Relaxed structures: Sr2Y2CP2

One point defect at a time was put into Sr2Y2CP2: C vacancy; Y vacancy (3-fold site). The perfect cell has 28 atoms. Its lattice was held, and the atoms relaxed.

A neutral C vacancy in Sr2Y2CP2 (P-6m2), 28-atom cell, relaxed in PBEsol (Quantum ESPRESSO):
{"group": "P-6m2", "cell": {"a": 8.264, "c": 12.408}, "sites": [["C", "3j", 0.5004, 0.0007, 0], ["P", "2h", "1/3", "2/3", 0.366], ["P", "6n", 0.3352, 0.1676, 0.3707], ["Sr", "2g", 0, 0, 0.2351], ["Sr", "6n", 0.5007, 0.0014, 0.2264], ["Y", "1b", 0, 0, 0.5], ["Y", "1c", "1/3", "2/3", 0], ["Y", "3j", 0.3534, 0.1767, 0], ["Y", "3k", 0.0022, 0.5011, 0.5]]}

A neutral Y vacancy (3-fold site) in Sr2Y2CP2 (P-6m2), 28-atom cell, relaxed in PBEsol (Quantum ESPRESSO):
{"group": "P-6m2", "cell": {"a": 8.264, "c": 12.408}, "sites": [["C", "1e", "2/3", "1/3", 0], ["C", "3j", 0.1874, 0.3749, 0], ["P", "2g", 0, 0, 0.366], ["P", "6n", 0.002, 0.501, 0.3646], ["Sr", "2i", "2/3", "1/3", 0.23], ["Sr", "6n", 0.1625, 0.3249, 0.2206], ["Y", "1f", "2/3", "1/3", 0.5], ["Y", "3j", 0.503, 0.0059, 0], ["Y", "3k", 0.1653, 0.3306, 0.5]]}
